Relaxed surfaces of Zr3ZnN (Cmcm)

Miller indices refer to the conventional cell with roughly a = 3.3 Å, b = 11.4 Å, c = 9.1 Å. A slab's termination, or an adsorbate's site, needn't be the most stable one. Unless it was free, the lattice is the bulk crystal's, which may come from another functional.

A (130) slab (10 N, 10 Zn and 30 Zr atoms), relaxed in r2SCAN:
50
Lattice="7.6348 0 0 0 8.8849 0 0 0 26.2637" pbc="T T F"
Zn 2.137 6.664 7.518
Zr 7.557 4.869 7.903
Zr 4.946 6.664 7.861
Zr 7.557 8.459 7.903
N 5.455 -0.001 8.103
N 5.455 4.443 8.103
Zr 3.31 0.457 8.442
Zr 3.31 3.986 8.442
Zn 1.032 2.221 8.484
Zr 5.868 2.221 8.607
Zn 0.049 6.664 9.98
Zr 2.864 6.664 10.184
Zr 5.462 4.891 10.389
Zr 5.462 8.436 10.389
N 3.231 0.011 10.614
N 3.231 4.432 10.614
Zr 1.017 0.449 10.835
Zr 1.017 3.994 10.835
Zr 3.713 2.221 10.955
Zn 6.466 2.221 11.293
Zn 5.394 6.664 12.6
Zr 3.189 4.851 12.797
Zr 0.584 6.664 12.756
Zr 3.189 8.477 12.797
N 1.012 0 13.132
N 1.012 4.442 13.132
Zr 6.47 0.408 13.466
Zr 1.44 2.221 13.507
Zr 6.47 4.034 13.466
Zn 4.265 2.221 13.664
Zn 3.193 6.664 14.97
Zr 5.946 6.664 15.309
Zr 1.008 4.891 15.428
Zr 1.008 8.436 15.428
N 6.428 4.453 15.649
N 6.428 8.874 15.649
Zr 4.197 0.448 15.875
Zr 4.197 3.994 15.875
Zr 6.795 2.221 16.08
Zn 1.975 2.221 16.284
Zr 3.791 6.664 17.657
Zr 6.35 4.899 17.821
Zn 0.993 6.664 17.78
Zr 6.35 8.428 17.821
N 4.205 0.001 18.16
N 4.205 4.442 18.16
Zr 2.102 0.426 18.361
Zr 4.714 2.221 18.402
Zr 2.102 4.016 18.361
Zn 7.522 2.221 18.745

A (011) slab (6 N, 6 Zn and 18 Zr atoms), relaxed in r2SCAN:
30
Lattice="3.352 0 0 0 14.5251 0 0 0 24.8419" pbc="T T F"
Zr 0 13.674 7.707
Zr 1.676 11.036 7.811
Zr 0 3.125 8.451
N 1.676 4.533 8.822
Zn 1.676 0.946 8.931
Zn 1.676 8.297 8.909
N 0 11.88 8.989
Zr 0 5.937 9.391
Zr 1.676 12.727 10.237
Zr 0 10.059 10.367
Zr 1.676 3.627 11.003
Zr 0 0.913 11.218
Zr 1.676 7.684 11.798
Zn 0 5.438 12.294
N 1.676 1.828 12.421
N 0 9.09 12.421
Zn 0 12.743 12.548
Zr 1.676 10.497 13.043
Zr 0 2.743 13.624
Zr 1.676 0.029 13.839
Zr 0 8.122 14.475
Zr 1.676 5.453 14.605
Zr 0 12.243 15.451
Zn 1.676 2.709 15.911
N 0 6.301 15.853
Zn 1.676 9.883 15.933
N 1.676 13.647 16.02
Zr 0 0.531 16.391
Zr 1.676 7.144 17.031
Zr 0 4.507 17.134

A (001) slab (4 N, 4 Zn and 12 Zr atoms), relaxed in r2SCAN with the first 10 atoms held:
20
Lattice="3.352 0 0 1.676 5.7454 0 0 0 30.9828" pbc="T T F"
Zr 3.352 0.573 11.942
Zn 1.676 2.806 11.942
Zr 3.352 4.297 13.729
N 0 0 14.164
Zr 1.676 1.448 14.598
Zn 3.352 2.939 16.385
Zr 1.676 5.172 16.385
Zr 1.676 1.448 18.172
N 0 0 18.606
Zr 3.352 4.297 19.04
Zn 3.352 2.918 7.49
Zr 1.676 5.302 7.6
Zr 1.676 1.47 9.291
N 1.676 5.737 9.758
Zr 3.352 4.291 10.152
Zr 3.352 0.613 20.808
Zn 1.676 2.884 20.889
Zr 3.352 4.399 22.647
N 3.352 0.103 23.107
Zr 1.676 1.521 23.398

A (010) slab (6 N, 6 Zn and 18 Zr atoms), relaxed in r2SCAN:
30
Lattice="3.352 0 0 0 8.8849 0 0 0 32.1033" pbc="T T F"
Zn 0 2.221 7.598
Zr 0 4.931 8.919
Zr 0 8.396 8.919
Zr 1.676 2.221 9.748
N 1.676 4.471 10.284
N 1.676 8.856 10.284
Zr 1.676 6.664 10.932
Zr 0 0.417 11.746
Zr 0 4.026 11.746
Zn 1.676 2.221 13.225
Zn 0 6.664 13.152
Zr 1.676 4.87 14.605
Zr 1.676 8.457 14.605
Zr 0 2.221 15.475
N 0 0 16.052
N 0 4.442 16.052
Zr 0 6.664 16.629
Zr 1.676 0.427 17.499
Zr 1.676 4.015 17.499
Zn 1.676 6.664 18.878
Zn 0 2.221 18.951
Zr 0 4.859 20.357
Zr 0 8.468 20.357
Zr 1.676 2.221 21.172
N 1.676 0.029 21.82
N 1.676 4.414 21.82
Zr 1.676 6.664 22.355
Zr 0 0.489 23.184
Zr 0 3.953 23.184
Zn 0 6.664 24.505

A (132) slab (10 N, 10 Zn and 30 Zr atoms), relaxed in r2SCAN:
50
Lattice="7.6348 0 0 -3.2198 10.2173 0 0 0 25.311" pbc="T T F"
Zn 3.286 1.679 7.686
Zr 0.537 1.852 7.751
Zr 4.207 8.722 7.932
N 0.039 3.901 8.294
Zr 5.469 3.362 8.407
Zr 2.191 4.376 8.386
N 2.253 8.95 8.502
Zn 4.433 6.078 8.747
Zr 0.117 9.187 8.752
Zr -0.467 5.931 9.105
Zr 5.918 0.588 9.612
Zn 1.058 0.322 9.901
Zr 2.256 7.439 10.026
N 0.059 7.725 10.422
Zr 3.207 2.089 10.468
N 5.412 2.645 10.49
Zr -0.002 3.148 10.506
Zr -2.173 7.926 10.892
Zn 2.202 4.824 11.086
Zr 5.004 4.778 11.208
Zr 0.426 9.473 11.896
Zn 3.238 9.372 11.994
Zr -0.027 6.239 12.192
Zr 5.411 1.912 12.58
Zr 1.028 0.832 12.731
N 3.22 1.372 12.656
N 5.427 6.481 12.656
Zr 3.247 6.723 13.119
Zn -0.018 3.589 13.317
Zr 2.793 3.489 13.415
Zr -1.784 8.184 14.103
Zn 1.018 8.137 14.225
Zr 5.393 5.035 14.419
N 1.027 0.099 14.821
Zr 3.233 0.656 14.843
Zr 3.222 9.813 14.805
N 3.161 5.237 14.889
Zr 0.963 5.522 15.285
Zn 5.382 2.422 15.41
Zr 0.522 2.156 15.699
Zr 3.686 7.03 16.206
Zr 3.103 3.775 16.559
Zn -1.213 6.884 16.564
N 0.967 4.011 16.809
Zr 1.029 8.585 16.925
Zr -2.249 9.6 16.904
N 3.181 9.06 17.017
Zr -0.987 4.239 17.379
Zr 5.903 0.892 17.56
Zn 3.154 1.065 17.625

A (112) slab (16 N, 16 Zn and 48 Zr atoms), relaxed in r2SCAN:
80
Lattice="11.1304 0 0 -2.019 11.7981 0 0 0 25.4241" pbc="T T F"
N 5.584 0.346 7.923
N 9.07 11.771 7.984
Zr 4.132 1.715 8.247
Zn 1.708 3.334 8.232
Zn 0.766 8.879 8.189
Zr 3.155 7.551 8.349
Zr 7.384 0.907 8.679
Zr 10.496 1.745 8.77
Zr 6.352 6.745 8.84
Zr 9.383 7.633 8.79
Zr -0.237 11.451 8.83
Zr 7.751 10.541 8.947
Zr 8.742 4.668 9.036
Zr 0.675 5.754 9.035
Zr 2.885 10.732 9.262
Zn 6.279 3.421 9.368
Zn 5.301 9.244 9.427
Zr 3.851 4.856 9.463
N 3.572 0.605 10.029
N 9.172 0.552 10.096
N 2.53 6.547 10.134
N 8.11 6.465 10.177
Zn -1.249 9.653 10.721
Zr 2.17 2.243 10.762
Zn -0.223 3.783 10.76
Zr 1.17 8.194 10.853
Zr 5.34 1.516 11.253
Zr 8.456 2.374 11.27
Zr 4.359 7.353 11.265
Zr 7.45 8.266 11.358
Zr 6.746 5.312 11.532
Zr 9.901 6.25 11.549
Zr 5.729 11.228 11.464
Zr 10.884 0.304 11.604
Zr 0.892 11.348 11.918
Zr 1.874 5.481 11.977
Zn 3.33 9.858 12.012
Zn 4.288 3.975 12.095
N 1.542 1.191 12.671
N 7.095 1.219 12.665
N 0.503 7.136 12.753
N 6.081 7.108 12.759
Zn 8.887 4.351 13.329
Zr 0.171 2.846 13.447
Zn 7.827 10.266 13.412
Zr -0.865 8.776 13.506
Zr 2.292 8.022 13.82
Zr 3.275 2.077 13.875
Zr 6.429 3.014 13.892
Zr 5.428 8.896 13.96
Zr 5.725 0.061 14.066
Zr 8.816 0.974 14.159
Zr 4.72 5.952 14.154
Zr 7.835 6.81 14.171
Zr 0.875 0.133 14.571
Zn 2.268 4.543 14.664
Zr -0.125 6.084 14.662
Zn 1.275 10.471 14.704
N 5.066 1.862 15.247
N 10.646 1.779 15.29
N 4.003 7.775 15.328
N 9.604 7.721 15.395
Zr 9.325 3.47 15.961
Zn 5.855 10.881 15.998
Zn 6.896 4.906 16.056
Zr 8.271 9.393 16.162
Zr 1.37 2.572 16.389
Zr 4.433 3.658 16.388
Zr 3.405 9.584 16.477
Zr 3.792 0.694 16.634
Zr 6.824 1.582 16.584
Zr 0.263 8.674 16.594
Zr 2.679 6.582 16.654
Zr 5.791 7.419 16.745
Zr 10.02 0.776 17.075
Zn 0.337 4.992 17.193
Zr 9.043 6.612 17.177
Zn -0.74 11.246 17.235
N 2.086 8.354 17.44
N 7.591 7.981 17.501

A (131) slab (10 N, 10 Zn and 30 Zr atoms), relaxed in r2SCAN with the first 19 atoms held:
50
Lattice="7.6348 0 0 2.2075 9.236 0 0 0 26.5774" pbc="T T F"
N 5.427 7.858 11.383
Zr 3.234 8.192 11.798
Zr 3.651 0.656 12.353
Zr 5.413 3.397 12.419
Zn 6.435 0.599 12.555
N 3.22 2.896 12.597
Zn 7.639 5.193 12.639
Zr 1.026 2.394 12.774
Zr 2.788 5.136 12.84
Zr 5.413 6.836 13.395
N 3.22 7.169 13.81
Zr 8.661 7.503 14.224
Zr 3.206 2.709 14.846
Zr 3.651 9.203 14.78
N 1.012 2.207 15.023
Zn 6.435 9.146 14.981
Zn 5.431 4.504 15.065
Zr 6.453 1.705 15.2
Zr 8.216 4.447 15.267
Zn 3.312 2.023 7.727
Zr 0.555 2.209 7.69
Zr 2.159 4.811 7.721
N 7.645 4.322 7.766
Zn 4.363 6.603 7.817
Zr 5.483 3.804 8.02
Zr 7.162 6.469 8.121
Zr 2.135 8.199 8.601
N 7.659 8.468 9.026
Zr 5.48 8.891 9.39
Zr 5.905 1.326 9.774
Zr 7.644 4.071 10.097
Zn 1.048 1.251 10.164
N 5.43 3.576 10.207
Zn 2.219 5.915 10.221
Zr 3.218 3.089 10.3
Zr 5.041 5.844 10.395
Zr 7.65 7.523 11.044
Zr 3.22 6.122 15.891
N 8.651 6.496 16.245
Zr 6.436 6.861 16.579
Zr 0.989 2.062 17.245
Zr 9.169 8.514 17.177
Zn 4.295 8.54 17.425
Zr 4.31 1.036 17.516
N 6.439 1.462 17.487
Zr 6.013 3.706 17.547
Zn 3.195 3.814 17.685
Zr 8.52 5.504 18.193
N 6.384 5.64 18.498
Zr 4.452 6.184 18.816

A (113) slab (20 N, 20 Zn and 60 Zr atoms), relaxed in r2SCAN:
100
Lattice="5.9848 0 0 -0.3526 26.24 0 0 0 25.8958" pbc="T T F"
N 5.614 26.02 7.963
Zr 1.307 9.413 8.118
Zr 2.58 6.469 8.178
Zr 5.304 19.529 8.183
Zr 4.017 22.447 8.158
Zn 4.502 8.597 8.482
Zn 1.257 21.604 8.479
Zn 3.234 2.203 8.613
Zn 0.005 15.186 8.615
Zr 0.572 24.34 8.613
Zr 3.845 11.291 8.707
Zr 0.97 12.458 8.7
Zr 3.772 25.59 8.693
N 0.964 5.438 8.831
N 3.683 18.494 8.86
Zr 5.133 4.301 9.105
Zr 1.882 17.358 9.112
Zr 0.586 1.347 9.155
Zr 3.302 14.416 9.285
N 1.939 10.757 9.747
N 4.716 23.882 9.749
Zr 0.34 7.147 10.071
Zr 3.094 20.233 10.089
Zr 1.942 4.193 10.276
Zr 4.69 17.279 10.302
N 0.048 3.038 10.685
Zn 3.793 6.311 10.728
N 2.8 16.138 10.708
Zn 0.565 19.386 10.732
Zr 2.83 8.979 10.758
Zr 0.033 10.218 10.827
Zn 5.066 12.893 10.766
Zr 5.597 22.045 10.777
Zn 1.83 25.988 10.767
Zr 2.827 23.322 10.867
Zr 4.168 1.801 11.164
Zr 0.953 14.942 11.251
Zr 2.466 12.166 11.425
Zr 5.258 25.213 11.531
N 0.95 8.404 11.888
N 3.719 21.499 11.914
Zr 5.454 4.611 12.274
Zr 2.243 17.725 12.295
Zr 0.932 1.815 12.403
Zr 3.732 14.933 12.427
N 5.046 0.641 12.948
Zn 2.82 3.922 12.927
Zr 1.894 6.617 12.869
Zn 4.114 10.498 12.94
N 1.877 13.761 12.948
Zr 4.66 19.714 12.887
Zr 5.08 7.808 13.009
Zn 5.626 17.024 12.956
Zr 1.861 20.904 13.027
Zn 0.934 23.6 12.969
Zr 0.022 12.588 13.469
Zr 2.823 25.706 13.493
Zr 1.512 9.796 13.601
Zr 4.286 22.91 13.622
N 0.036 6.023 13.982
N 2.805 19.117 14.008
Zr 4.481 2.309 14.365
Zr 1.289 15.355 14.471
Zr 2.802 12.579 14.645
Zr 5.572 25.721 14.731
Zr 0.928 4.199 15.029
Zn 1.925 1.534 15.129
Zr 4.142 5.476 15.119
Zn 4.674 14.628 15.13
Zr 3.722 17.304 15.069
Zr 0.924 18.543 15.138
Zn 3.19 8.136 15.164
N 0.955 11.384 15.188
Zn -0.039 21.211 15.168
N 3.707 24.484 15.211
Zr 5.05 10.242 15.594
Zr 1.813 23.328 15.619
Zr 0.66 7.288 15.807
Zr 3.415 20.374 15.825
N 5.024 3.639 16.147
N 1.816 16.764 16.149
Zr 0.453 13.105 16.611
Zr 3.169 26.175 16.741
Zr 1.873 10.163 16.784
Zr 4.607 23.22 16.791
N 0.072 9.028 17.036
N 2.791 22.084 17.065
Zr -0.017 1.931 17.203
Zr 2.785 15.063 17.195
Zr -0.09 16.23 17.189
Zr 3.183 3.181 17.283
Zn 3.75 12.335 17.281
Zn 0.521 25.319 17.283
Zn 2.497 5.918 17.417
Zn 5.238 18.924 17.414
Zr 5.723 5.074 17.738
Zr 4.435 7.993 17.713
Zr 1.175 21.052 17.718
Zr 2.448 18.108 17.778
N 4.126 1.501 17.932

A (152) slab (12 N, 12 Zn and 36 Zr atoms), relaxed in r2SCAN:
60
Lattice="10.1604 0 0 -4.6311 9.6598 0 0 0 24.5906" pbc="T T F"
Zr 8.06 3.77 7.683
Zn -3.127 6.598 7.67
Zr 0.429 1.936 7.778
N 0.016 4.086 7.988
Zr 4.763 8.481 8.045
Zr 0.68 9.385 7.957
N 2.722 8.95 8.154
Zn 3.092 1.535 8.302
Zr 2.135 4.365 8.472
Zr -0.411 6.248 8.523
Zn 4.54 5.902 9.141
Zr 7.803 1.162 9.221
Zr 5.205 3.001 9.291
N 0.041 8.169 9.634
Zr -2.205 8.682 9.625
N 7.415 3.356 9.71
Zr 2.265 7.569 9.751
Zn 0.218 0.698 10.156
Zr -0.54 3.622 10.211
Zr 7.16 5.568 10.175
Zr 4.961 0.356 11.012
Zr 2.414 2.295 10.997
Zn 1.647 5.159 11.048
Zr 5.189 7.88 11.321
N 4.627 2.583 11.4
N -2.76 7.454 11.439
Zr -0.565 6.959 11.518
Zr 6.84 2.88 11.802
Zr 4.316 4.827 11.836
Zn 3.013 9.634 11.759
Zr -0.342 1.573 12.788
Zn -1.147 4.478 12.831
Zr -2.45 9.285 12.755
Zr 2.432 7.154 13.072
N 1.87 1.87 13.191
N 4.627 6.658 13.151
Zr 6.838 6.233 13.27
Zn 0.219 8.953 13.542
Zr 4.084 2.158 13.593
Zr 1.536 4.097 13.579
Zr 7.038 0.831 14.38
Zn 6.28 3.755 14.435
Zr 4.867 8.544 14.415
Zr -0.399 6.543 14.839
N 9.243 1.097 14.88
Zr 4.071 5.431 14.966
N 1.826 5.944 14.956
Zr 1.293 1.451 15.3
Zr -1.305 3.291 15.37
Zn -2.673 8.211 15.449
Zr 4.362 0.088 16.118
Zr 2.277 7.865 16.067
Zn 3.406 2.918 16.289
N -0.856 5.163 16.437
Zr 7.264 5.631 16.546
N 6.482 0.367 16.602
Zr 1.186 4.727 16.633
Zr 6.069 2.517 16.813
Zr 8.598 0.683 16.908
Zn 4.993 7.514 16.921

A (131) slab (20 N, 20 Zn and 60 Zr atoms), relaxed in r2SCAN:
100
Lattice="9.4962 0 0 -3.5496 14.8513 0 0 0 27.1328" pbc="T T F"
N 0.194 0.384 7.826
Zr -0.198 2.319 7.981
Zr -1.953 9.674 8.043
Zr 2.104 0.003 8.499
Zr 0.306 7.499 8.625
N 4.137 0.981 8.706
Zn 0.957 4.787 8.708
Zr 3.32 6.446 8.661
N 2.367 8.404 8.703
Zn -0.821 12.141 8.675
Zr 1.574 13.863 8.67
Zn 5.56 4.691 8.781
Zn 3.797 12.081 8.759
Zr 3.071 2.943 8.939
Zr 1.36 10.368 8.92
Zr 6.139 1.977 9.053
Zr 4.406 9.37 9.06
Zr 4.927 14.609 9.409
Zr 6.739 7.177 9.55
N 8.3 1.982 9.863
N 6.529 9.389 9.929
Zr 6.359 11.606 10.339
Zr 8.12 4.21 10.376
Zr -0.865 9.423 10.893
Zr 3.943 0.922 11.025
Zr 0.884 2.046 10.957
Zr 2.193 8.353 11.036
Zn -0.288 6.693 11.149
N 1.187 10.397 11.144
Zn -2.088 14.133 11.085
N 2.955 2.959 11.159
Zn 4.474 6.618 11.157
Zn 2.691 14.063 11.169
Zr 2.008 5.027 11.309
Zr 3.291 11.293 11.342
Zr 0.215 12.439 11.273
Zr 5.063 3.851 11.367
Zr 7.339 1.743 11.925
Zr 5.555 9.17 11.935
N 5.356 11.395 12.35
N 7.131 3.96 12.374
Zr 5.156 13.613 12.747
Zr 6.931 6.182 12.762
Zr -0.274 4.027 13.32
Zr -2.062 11.452 13.306
Zr 2.776 2.946 13.397
Zr 0.993 10.365 13.369
Zn 0.286 1.287 13.544
Zn -1.475 8.718 13.51
Zn 5.069 1.222 13.589
N 1.792 4.971 13.582
Zn 3.281 8.642 13.623
N 0.014 12.39 13.55
Zr -0.971 14.414 13.736
Zr 3.867 5.908 13.827
Zr 0.812 6.996 13.764
Zr 2.08 13.333 13.813
Zr 6.145 3.747 14.386
Zr 4.37 11.178 14.371
N 5.945 5.965 14.783
N 4.17 13.4 14.759
Zr 7.512 0.765 15.208
Zr 5.746 8.19 15.198
Zr 8.011 6.068 15.791
Zr -0.203 12.333 15.824
Zr 6.238 13.509 15.765
Zr 1.591 4.921 15.86
Zn 3.893 3.227 16.048
Zn 8.611 3.297 15.964
N 0.619 6.963 15.989
Zn 2.093 10.667 15.984
Zn 6.827 10.742 15.976
N -1.15 14.402 15.974
Zr 1.412 1.587 16.108
Zr -0.388 9.007 16.097
Zr 4.471 0.462 16.176
Zr 2.67 7.937 16.239
Zr 4.943 5.754 16.794
Zr 3.182 13.15 16.757
N 4.773 7.971 17.204
N 6.551 0.527 17.269
Zr 4.563 10.183 17.583
Zr 6.374 2.751 17.724
Zr 8.712 0.531 18.08
Zr 6.895 7.99 18.073
Zr 0.445 6.992 18.213
Zr -1.266 14.417 18.194
N 1.218 1.528 18.427
Zn 7.504 5.279 18.373
N -0.562 8.956 18.43
Zn 0.848 12.573 18.425
Zn 5.741 12.669 18.351
Zr 0.231 3.497 18.463
Zn 2.626 5.219 18.458
Zr 1.499 9.861 18.508
Zr -1.515 10.914 18.472
Zr 3.251 2.506 18.634
Zr 3.758 7.686 19.089
Zr 5.553 0.19 19.151
N 5.161 2.125 19.307

A (110) slab (8 N, 8 Zn and 24 Zr atoms), relaxed in r2SCAN:
40
Lattice="5.9848 0 0 0 8.8849 0 0 0 27.0604" pbc="T T F"
Zr 0.879 4.882 7.703
Zr 0.879 8.445 7.703
Zn 2.102 2.221 7.892
Zr 4.505 6.664 8.6
N 5.126 4.486 8.744
N 5.126 8.841 8.744
Zr 5.516 2.221 8.897
Zn 1.901 6.664 9.457
Zr 3.186 0.41 9.853
Zr 3.186 4.033 9.853
Zr 0.018 4.891 10.787
Zr 0.018 8.436 10.787
Zn 1.289 2.221 11.084
Zr 3.551 6.664 11.732
N 4.109 4.449 11.911
N 4.109 8.879 11.911
Zr 4.637 2.221 12.017
Zn 0.95 6.664 12.824
Zr 2.249 0.422 13.125
Zr 2.249 4.02 13.125
Zr 5.027 4.864 13.935
Zr 5.027 8.463 13.935
Zn 0.341 2.221 14.237
Zr 2.639 6.664 15.044
N 3.167 0.006 15.149
N 3.167 4.436 15.149
Zr 3.725 2.221 15.328
Zn 0.002 6.664 15.977
Zr 1.273 0.449 16.273
Zr 1.273 3.994 16.273
Zr 4.09 4.852 17.207
Zr 4.09 8.475 17.207
Zn 5.375 2.221 17.604
Zr 1.761 6.664 18.164
N 2.15 0.044 18.317
N 2.15 4.399 18.317
Zr 2.771 2.221 18.461
Zn 5.174 6.664 19.168
Zr 0.413 0.44 19.357
Zr 0.413 4.003 19.357

A (133) slab (12 N, 12 Zn and 36 Zr atoms), relaxed in r2SCAN with the first 25 atoms held:
60
Lattice="7.6348 0 0 -1.0122 11.6707 0 0 0 26.9074" pbc="T T F"
Zr 2.639 9.846 11.341
N 0 6.764 11.533
Zn 5.423 9.71 11.5
Zn 2.212 3.818 11.567
Zr 4.996 3.682 11.726
Zr 5.441 6.895 12.049
Zr 0.014 11.252 12.446
N 3.22 0.111 12.494
Zr 5.413 0.641 12.541
Zr -0.014 4.997 12.938
Zr 0.431 8.21 13.261
Zn 3.216 8.074 13.42
Zn 0.004 2.182 13.487
N 5.427 5.128 13.454
Zr 2.788 2.047 13.646
Zr 3.234 5.26 13.969
Zr 5.441 9.616 14.366
N 0 10.146 14.414
Zr 2.194 10.676 14.461
Zr 5.413 3.362 14.858
Zr 5.859 6.575 15.181
Zn 1.008 6.439 15.341
Zn 5.431 0.547 15.407
N 3.22 3.493 15.374
Zr 0.581 0.411 15.567
Zn 3.362 1.346 7.661
Zr 0.603 1.487 7.819
Zr 2.202 10.25 8.371
Zr 5.497 2.811 8.701
N 0.03 3.383 8.679
Zr 2.177 3.858 8.852
Zr 4.315 8.204 9.236
Zr 4.851 11.487 9.434
Zn 4.42 5.423 9.588
N 2.188 8.417 9.596
Zn -0.014 11.215 9.656
Zr 7.158 5.25 9.857
Zr 0.023 8.488 10.146
Zr 3.183 1.237 10.462
N 5.423 1.724 10.596
Zr 0.002 2.237 10.712
Zr 2.202 6.631 10.94
Zr 1.025 3.629 15.958
Zr 3.22 8.015 16.2
N 5.413 8.544 16.32
Zr -0.017 9.039 16.44
Zr 3.208 1.745 16.739
Zr 3.705 4.994 17.049
N 1.014 1.796 17.318
Zn 6.437 4.845 17.295
Zn 2.199 10.64 17.261
Zr 4.93 10.464 17.634
Zr 6.53 2.048 17.764
Zr 1.021 6.37 18.056
N 3.163 6.858 18.212
Zr 5.357 7.44 18.214
Zr 1.028 0.048 18.623
N 6.697 0.351 18.862
Zr 2.662 8.719 19.147
Zn -0.059 8.864 19.207
